Relaxed structures from a DFT study of these cases:
- bis(acetylacetonato)dioxomolybdenum adsorbed on a full inhibitor layer of bis(dimethylamino)dimethylsilane (bound by SiMe2(NMe2)2 → SiC6H17N2* + ½ H2; 2.0 per nm²) on bare Mo(110)
- the reaction MoO2(acac)2 → C10H13MoO6* + H* (by C-H scission; MoO2(acac)2 = bis(acetylacetonato)dioxomolybdenum) at a full inhibitor layer of bis(dimethylamino)dimethylsilane (bound by SiMe2(NMe2)2 → SiC6H17N2* + ½ H2; 2.0 per nm²) on bare Mo(110)
- the reaction MoO2(acac)2 → MoO(acac)2* + O* (MoO2(acac)2 = bis(acetylacetonato)dioxomolybdenum) at a full inhibitor layer of bis(dimethylamino)dimethylsilane (bound by SiMe2(NMe2)2 → SiC6H17N2* + ½ H2; 2.0 per nm²) on bare Mo(110)
- the reaction MoO2(acac)2 → MoO2(acac)2* (between the inhibitors; MoO2(acac)2 = bis(acetylacetonato)dioxomolybdenum) at a full inhibitor layer of bis(dimethylamino)dimethylsilane (bound by SiMe2(NMe2)2 → SiC6H17N2* + ½ H2; 2.0 per nm²) on bare Mo(110)
- the reaction [C6H17N2Si]* + MoO2(acac)2 → acac* + [C6H17N2Si]MoO2(acac)* (MoO2(acac)2 = bis(acetylacetonato)dioxomolybdenum) at a full inhibitor layer of bis(dimethylamino)dimethylsilane (bound by SiMe2(NMe2)2 → SiC6H17N2* + ½ H2; 2.0 per nm²) on bare Mo(110)
- bis(acetylacetonato)dioxomolybdenum adsorbed on a full inhibitor layer of bis(dimethylamino)dimethylsilane (bound by SiMe2(NMe2)2 → SiC6H17N2* + ½ H2; 2.0 per nm²), less one molecule per cell, on bare Mo(110)
- the reaction MoO2(acac)2 → C10H13MoO6* + H* (by C-H scission; MoO2(acac)2 = bis(acetylacetonato)dioxomolybdenum) at a full inhibitor layer of bis(dimethylamino)dimethylsilane (bound by SiMe2(NMe2)2 → SiC6H17N2* + ½ H2; 2.0 per nm²), less one molecule per cell, on bare Mo(110)

They can include metastable forms and reference structures, such as a clean host or a free molecule. Learned potentials proposed many of the starting structures, and made any amorphous part.

A slab (C22H48Mo89N4O6Si2, net moment 1.1 μB), relaxed in r2SCAN+rVV10 with the first 44 atoms held:
171
Lattice="12.9631 0 0 -6.1003 11.8623 0 0 0 27.5" pbc="T T F"
Mo 6.482 0 6
Mo 9.15 0.539 6
Mo 11.819 1.078 6
Mo 1.525 1.618 6
Mo 4.194 2.157 6
Mo 6.863 2.696 6
Mo 9.532 3.235 6
Mo -0.762 3.774 6
Mo 1.906 4.314 6
Mo 4.575 4.853 6
Mo 7.244 5.392 6
Mo -3.05 5.931 6
Mo -0.381 6.47 6
Mo 2.288 7.01 6
Mo 4.957 7.549 6
Mo 7.625 8.088 6
Mo -2.669 8.627 6
Mo 0 9.166 6
Mo 2.669 9.706 6
Mo 5.338 10.245 6
Mo -4.957 10.784 6
Mo -2.288 11.323 6
Mo 0 0 8.223
Mo 2.669 0.539 8.223
Mo 5.338 1.078 8.223
Mo 8.007 1.618 8.223
Mo 10.676 2.157 8.223
Mo 0.381 2.696 8.223
Mo 3.05 3.235 8.223
Mo 5.719 3.774 8.223
Mo 8.388 4.314 8.223
Mo -1.906 4.853 8.223
Mo 0.763 5.392 8.223
Mo 3.431 5.931 8.223
Mo 6.1 6.47 8.223
Mo 8.769 7.01 8.223
Mo -1.525 7.549 8.223
Mo 1.144 8.088 8.223
Mo 3.813 8.627 8.223
Mo 6.482 9.166 8.223
Mo -3.813 9.706 8.223
Mo -1.144 10.245 8.223
Mo 1.525 10.784 8.223
Mo 4.194 11.323 8.223
Mo 11.803 1.061 10.449
Mo 4.214 2.141 10.438
Mo 1.895 4.337 10.448
Mo 7.272 5.417 10.442
Mo -0.384 6.476 10.428
Mo 5.355 10.23 10.436
Mo -4.976 10.789 10.43
Mo 0.384 11.854 10.449
Mo 9.15 0.552 10.48
Mo 1.53 1.63 10.471
Mo 6.857 2.701 10.472
Mo 9.521 3.224 10.467
Mo -0.78 3.756 10.478
Mo 4.566 4.839 10.499
Mo -3.033 5.934 10.47
Mo 2.284 7.014 10.463
Mo 4.946 7.543 10.451
Mo 7.643 8.101 10.463
Mo -2.678 8.623 10.484
Mo 0.002 9.165 10.466
Mo 2.67 9.715 10.458
Mo -2.287 11.316 10.473
Mo 2.592 0.501 12.56
Mo 5.264 1.128 12.636
Mo 7.966 1.646 12.646
Mo 0.296 2.63 12.604
Mo 5.781 3.865 12.592
Mo 8.407 4.344 12.587
Mo -1.934 4.824 12.58
Mo 0.842 5.349 12.583
Mo 6.144 6.471 12.561
Mo -1.46 7.476 12.618
Mo 1.149 8.056 12.573
Mo 3.816 8.606 12.574
Mo 6.496 9.172 12.564
Mo -3.744 9.687 12.645
Mo -1.137 10.336 12.632
Mo 1.535 10.751 12.636
Mo 4.138 11.328 12.62
Mo 6.84 11.839 12.58
Mo 3.033 3.204 12.714
Mo 3.522 6.017 12.722
Mo 10.719 2.113 12.757
Mo 8.739 7.035 12.75
O 4.675 2.752 13.941
O 1.385 3.824 13.917
C -2.592 9.968 14.606
C 3.086 11.004 14.612
H -1.489 10.218 14.693
H 1.998 10.718 14.718
H -2.125 5.428 14.845
H 8.578 3.653 14.972
O 3.61 5.641 14.971
N -1.309 7.371 15.004
H 0.791 7.401 15.049
H 4.536 8.164 15.005
H 7.745 9.43 15.043
H 5.686 11.558 15.016
H -0.084 1.098 15.1
N 7.851 1.679 15.101
H 3.587 10.19 15.144
H -3.048 10.812 15.131
N 10.824 1.601 15.159
Mo 3.093 3.581 15.153
H -0.372 5.497 15.209
N 8.705 7.523 15.181
H 6.664 8.033 15.19
H 0.043 8.988 15.348
H 5.761 1.545 15.407
H 6.852 3.509 15.371
C -1.342 5.959 15.409
Si 9.299 0.727 15.53
C 11.94 0.676 15.485
C 7.841 3.08 15.547
C -0.047 7.92 15.547
H 2.861 8.07 15.527
Si -2.709 8.371 15.509
C 7.611 8.461 15.538
H 0.494 11.85 15.461
C 6.666 1.038 15.739
H -0.891 3.212 15.655
H 7.441 5.931 15.694
O 2.575 1.697 15.816
H 10.346 3.577 15.755
H 9.154 5.53 15.756
C 3.88 7.82 15.837
C 11.096 2.819 15.951
C 8.43 6.305 15.972
C 4.027 6.354 15.976
H -1.561 5.84 16.483
H -4.701 11.3 16.532
H 12.042 0.549 16.572
H 8.076 3.176 16.62
O 1.814 4.388 16.566
H 0.04 7.729 16.626
H 7.551 8.609 16.627
O 4.503 3.484 16.676
H 4.147 8.357 16.747
H 6.718 1.133 16.832
C 1.993 1.444 16.93
H 11.124 2.596 17.027
C 4.647 5.821 17.108
H 8.434 6.522 17.05
H -3.15 11.448 17.341
C -4.163 11.856 17.306
C 9.278 0.493 17.403
C 4.888 4.472 17.392
C -2.579 8.53 17.384
C 1.342 3.769 17.581
H -1.747 9.187 17.647
H 2.389 11.655 17.683
H 10.222 0.068 17.754
C 1.412 2.389 17.788
H 4.986 6.539 17.843
H -3.483 8.971 17.812
H -2.414 7.572 17.884
H 9.11 1.42 17.959
H -0.178 5.161 18.125
H -4.65 11.697 18.267
H 6.491 3.47 18.375
C 5.634 4.094 18.639
C 0.665 4.646 18.593
H 0.962 2.008 18.695
H 1.363 5.419 18.923
H 5.978 4.962 19.198
H 4.985 3.486 19.275
H 0.306 4.087 19.456

A slab (C22H48Mo89N4O6Si2), relaxed in r2SCAN+rVV10 with the first 44 atoms held:
171
Lattice="12.9631 0 0 -6.1003 11.8623 0 0 0 27.5" pbc="T T F"
Mo 6.482 0 6
Mo 9.15 0.539 6
Mo 11.819 1.078 6
Mo 1.525 1.618 6
Mo 4.194 2.157 6
Mo 6.863 2.696 6
Mo 9.532 3.235 6
Mo -0.762 3.774 6
Mo 1.906 4.314 6
Mo 4.575 4.853 6
Mo 7.244 5.392 6
Mo -3.05 5.931 6
Mo -0.381 6.47 6
Mo 2.288 7.01 6
Mo 4.957 7.549 6
Mo 7.625 8.088 6
Mo -2.669 8.627 6
Mo 0 9.166 6
Mo 2.669 9.706 6
Mo 5.338 10.245 6
Mo -4.957 10.784 6
Mo -2.288 11.323 6
Mo 0 0 8.223
Mo 2.669 0.539 8.223
Mo 5.338 1.078 8.223
Mo 8.007 1.618 8.223
Mo 10.676 2.157 8.223
Mo 0.381 2.696 8.223
Mo 3.05 3.235 8.223
Mo 5.719 3.774 8.223
Mo 8.388 4.314 8.223
Mo -1.906 4.853 8.223
Mo 0.763 5.392 8.223
Mo 3.431 5.931 8.223
Mo 6.1 6.47 8.223
Mo 8.769 7.01 8.223
Mo -1.525 7.549 8.223
Mo 1.144 8.088 8.223
Mo 3.813 8.627 8.223
Mo 6.482 9.166 8.223
Mo -3.813 9.706 8.223
Mo -1.144 10.245 8.223
Mo 1.525 10.784 8.223
Mo 4.194 11.323 8.223
Mo 11.801 1.065 10.446
Mo 1.517 1.612 10.449
Mo 4.213 2.133 10.427
Mo -0.38 6.472 10.438
Mo 5.36 10.24 10.418
Mo -4.975 10.784 10.43
Mo 0.389 11.855 10.447
Mo 9.156 0.56 10.478
Mo 6.857 2.703 10.47
Mo 9.519 3.234 10.47
Mo -0.768 3.764 10.478
Mo 1.904 4.334 10.458
Mo 4.559 4.834 10.506
Mo 7.264 5.416 10.461
Mo -3.031 5.935 10.473
Mo 2.278 7.011 10.466
Mo 4.936 7.536 10.475
Mo 7.636 8.096 10.459
Mo -2.678 8.611 10.483
Mo -0.002 9.166 10.46
Mo 2.678 9.723 10.465
Mo -2.284 11.31 10.465
Mo 3.845 8.671 12.549
Mo 2.603 0.487 12.554
Mo 5.266 1.113 12.626
Mo 7.963 1.659 12.64
Mo 0.315 2.611 12.606
Mo 3.012 3.159 12.602
Mo 5.739 3.863 12.604
Mo 8.402 4.346 12.599
Mo -1.92 4.821 12.58
Mo 0.862 5.319 12.634
Mo 6.151 6.5 12.561
Mo -1.448 7.471 12.638
Mo 1.131 8.045 12.579
Mo 6.489 9.186 12.57
Mo -3.742 9.682 12.634
Mo -1.136 10.329 12.617
Mo 1.541 10.78 12.63
Mo 4.137 11.342 12.626
Mo 6.843 11.835 12.574
Mo 10.737 2.129 12.757
Mo 8.74 7.046 12.754
Mo 3.498 5.963 12.903
H 2.676 7.599 13.626
O 4.648 2.708 13.907
O 1.421 3.805 13.909
C -2.616 10.022 14.588
C 3.094 11.073 14.614
H -1.513 10.266 14.681
H 2.022 10.75 14.744
H 8.622 3.715 14.89
H -2.112 5.489 14.929
Mo 3.35 4.016 14.967
O 4.052 5.97 14.951
N -1.328 7.443 15.04
H 7.711 9.489 15.005
H 5.712 11.609 15.034
H -0.068 1.156 15.115
N 10.842 1.653 15.15
N 7.873 1.752 15.074
H 6.612 8.093 15.137
H 3.645 10.278 15.123
H -3.069 10.87 15.111
H 0.778 7.48 15.191
N 8.673 7.579 15.154
H 6.889 3.594 15.336
H -0.37 5.59 15.294
H 3.288 8.433 15.289
H 0.019 9.079 15.317
H 5.784 1.649 15.415
H 6.603 0.078 15.463
C 11.956 0.732 15.494
Si 9.309 0.794 15.529
C 7.88 3.163 15.485
C -1.346 6.042 15.488
Si -2.748 8.434 15.509
C 7.564 8.514 15.487
H -0.871 3.269 15.631
C -0.083 8.031 15.596
C 6.686 1.131 15.734
O 2.708 2.172 15.657
H 10.365 3.635 15.731
H 7.408 5.984 15.682
H 9.129 5.595 15.758
C 11.115 2.879 15.929
C 8.395 6.366 15.956
C 4.239 6.716 16.069
C 3.861 8.012 16.1
O 4.779 3.803 16.411
O 2.123 4.837 16.362
H -4.55 11.774 16.375
H 8.142 3.286 16.549
H 12.046 0.613 16.583
H -1.563 5.95 16.566
H 7.479 8.658 16.574
H -0.051 7.934 16.689
H 6.756 1.232 16.824
C 2.113 1.933 16.764
H 11.144 2.664 17.007
H 8.382 6.596 17.03
H 4.067 8.617 16.973
H 3.071 0.096 17.235
C 2.054 0.487 17.158
C 4.882 6.057 17.18
C 5.11 4.721 17.295
C 9.281 0.58 17.401
C 1.598 4.28 17.388
C -2.672 8.658 17.377
C 1.556 2.902 17.607
H -1.832 9.304 17.64
H -3.577 9.146 17.747
H 2.401 11.732 17.684
H 10.228 0.171 17.76
H 9.096 1.51 17.946
H 0.448 5.997 17.918
H -2.555 7.721 17.928
H 5.161 6.694 18.01
H 1.536 0.338 18.104
H 6.65 3.572 18.24
C 1.053 5.233 18.408
H 1.083 2.557 18.516
C 5.764 4.149 18.519
H 1.893 5.752 18.879
H 5.077 3.45 19.007
H 0.466 4.73 19.174
H 6.052 4.923 19.229

A slab (C22H48Mo89N4O6Si2, net moment 1.2 μB), relaxed in r2SCAN+rVV10 with the first 44 atoms held:
171
Lattice="12.9631 0 0 -6.1003 11.8623 0 0 0 27.5" pbc="T T F"
Mo 6.482 0 6
Mo 9.15 0.539 6
Mo 11.819 1.078 6
Mo 1.525 1.618 6
Mo 4.194 2.157 6
Mo 6.863 2.696 6
Mo 9.532 3.235 6
Mo -0.762 3.774 6
Mo 1.906 4.314 6
Mo 4.575 4.853 6
Mo 7.244 5.392 6
Mo -3.05 5.931 6
Mo -0.381 6.47 6
Mo 2.288 7.01 6
Mo 4.957 7.549 6
Mo 7.625 8.088 6
Mo -2.669 8.627 6
Mo 0 9.166 6
Mo 2.669 9.706 6
Mo 5.338 10.245 6
Mo -4.957 10.784 6
Mo -2.288 11.323 6
Mo 0 0 8.223
Mo 2.669 0.539 8.223
Mo 5.338 1.078 8.223
Mo 8.007 1.618 8.223
Mo 10.676 2.157 8.223
Mo 0.381 2.696 8.223
Mo 3.05 3.235 8.223
Mo 5.719 3.774 8.223
Mo 8.388 4.314 8.223
Mo -1.906 4.853 8.223
Mo 0.763 5.392 8.223
Mo 3.431 5.931 8.223
Mo 6.1 6.47 8.223
Mo 8.769 7.01 8.223
Mo -1.525 7.549 8.223
Mo 1.144 8.088 8.223
Mo 3.813 8.627 8.223
Mo 6.482 9.166 8.223
Mo -3.813 9.706 8.223
Mo -1.144 10.245 8.223
Mo 1.525 10.784 8.223
Mo 4.194 11.323 8.223
Mo 11.805 1.064 10.445
Mo 4.216 2.137 10.434
Mo 1.897 4.341 10.446
Mo 7.268 5.418 10.443
Mo -0.386 6.476 10.429
Mo 5.359 10.234 10.427
Mo -4.976 10.788 10.43
Mo 0.386 11.852 10.444
Mo 9.155 0.554 10.475
Mo 1.53 1.629 10.471
Mo 6.856 2.699 10.47
Mo 9.52 3.227 10.466
Mo -0.776 3.759 10.477
Mo 4.563 4.835 10.5
Mo -3.032 5.932 10.47
Mo 2.28 7.01 10.469
Mo 4.943 7.544 10.463
Mo 7.64 8.099 10.462
Mo -2.681 8.619 10.484
Mo -0.005 9.163 10.461
Mo 2.673 9.715 10.46
Mo -2.287 11.314 10.473
Mo 2.595 0.497 12.565
Mo 5.266 1.123 12.631
Mo 7.973 1.643 12.647
Mo 0.297 2.617 12.606
Mo 5.781 3.86 12.581
Mo 8.41 4.341 12.587
Mo -1.933 4.815 12.583
Mo 0.834 5.326 12.59
Mo 6.141 6.475 12.56
Mo -1.46 7.471 12.628
Mo 1.118 8.038 12.583
Mo 3.843 8.632 12.566
Mo 6.496 9.177 12.57
Mo -3.742 9.685 12.639
Mo -1.137 10.335 12.625
Mo 1.535 10.765 12.62
Mo 4.142 11.328 12.614
Mo 6.841 11.837 12.578
Mo 3.029 3.21 12.695
Mo 10.721 2.11 12.765
Mo 3.547 5.984 12.81
Mo 8.734 7.034 12.751
H 2.681 7.555 13.627
O 4.679 2.733 13.912
O 1.382 3.811 13.915
C -2.609 9.976 14.6
C 3.099 10.981 14.597
H -1.503 10.207 14.691
H 2.02 10.67 14.709
H -2.142 5.434 14.874
H 8.55 3.642 14.959
O 3.763 5.587 14.955
N -1.336 7.381 15.016
H 7.698 9.437 14.982
H 5.688 11.55 15.023
H -0.088 1.097 15.102
N 10.817 1.591 15.148
N 7.848 1.656 15.081
Mo 3.13 3.593 15.146
H 0.772 7.415 15.132
N 8.665 7.533 15.147
H 3.621 10.167 15.115
H -3.054 10.825 15.128
H -0.391 5.514 15.237
H 6.604 8.041 15.175
H 3.256 8.158 15.32
H 5.757 1.513 15.396
H 6.827 3.473 15.385
C -1.364 5.972 15.436
H 0.013 9.006 15.357
H 0.499 11.816 15.425
Si 9.295 0.705 15.523
C 11.936 0.672 15.484
C 7.826 3.057 15.538
Si -2.748 8.377 15.504
C 7.563 8.474 15.491
C -0.083 7.943 15.58
C 6.665 1.003 15.715
H -0.907 3.208 15.654
H 10.326 3.566 15.737
H 9.108 5.542 15.742
H 7.391 5.945 15.679
O 2.529 1.717 15.793
C 11.077 2.812 15.94
C 8.382 6.319 15.948
C 4.114 6.344 16.033
C 3.841 7.67 16.083
H -1.581 5.862 16.51
H -4.717 11.33 16.483
H 12.032 0.552 16.572
H 8.072 3.15 16.607
O 4.534 3.388 16.598
O 1.873 4.415 16.554
H 7.51 8.644 16.577
H -0.029 7.783 16.665
H 6.719 1.086 16.807
C 1.955 1.475 16.912
H 4.163 8.246 16.941
H 11.096 2.59 17.016
H 8.383 6.546 17.023
C 4.81 5.699 17.123
C 1.873 0.026 17.287
C 9.27 0.471 17.391
C 4.972 4.366 17.357
C -2.649 8.545 17.377
H -3.217 11.484 17.384
C 1.394 3.816 17.575
H -1.825 9.208 17.649
H 10.218 0.06 17.746
H 2.393 11.617 17.666
C 1.416 2.433 17.779
H -3.562 8.98 17.79
H 9.082 1.393 17.948
H 5.183 6.376 17.882
H -2.484 7.59 17.884
H 0.091 5.41 18.122
H -4.768 11.73 18.218
H 6.497 3.214 18.32
C 5.674 3.881 18.592
C 0.787 4.721 18.605
H 0.968 2.066 18.693
H 1.581 5.332 19.043
H 4.98 3.29 19.196
H 6.063 4.701 19.195
H 0.276 4.174 19.395
